Relaxed structures from a DFT study of the gas-phase protolysis ScCl3 + HN(CH3)2 → Sc(N(CH3)2)Cl2 + HCl

They can include metastable forms and fragments. Learned potentials proposed many of the starting structures.

The reactants' complex (2 C, 3 Cl, 7 H, 1 N and 1 Sc atoms, singlet), relaxed in ωB97X-D3(BJ):
14
pbc="F F F"
Sc 1.129 -1.506 0.396
Cl 1.049 -0.864 2.608
Cl -0.124 -3.318 -0.271
Cl 3.048 -1.087 -0.802
C 0.468 1.43 -0.255
H 0.584 1.603 0.824
H 1.461 1.444 -0.724
H -0.158 2.229 -0.684
N -0.152 0.102 -0.458
H -0.197 -0.084 -1.458
C -1.522 0.03 0.095
H -2.164 0.818 -0.333
H -1.469 0.161 1.185
H -1.952 -0.957 -0.122
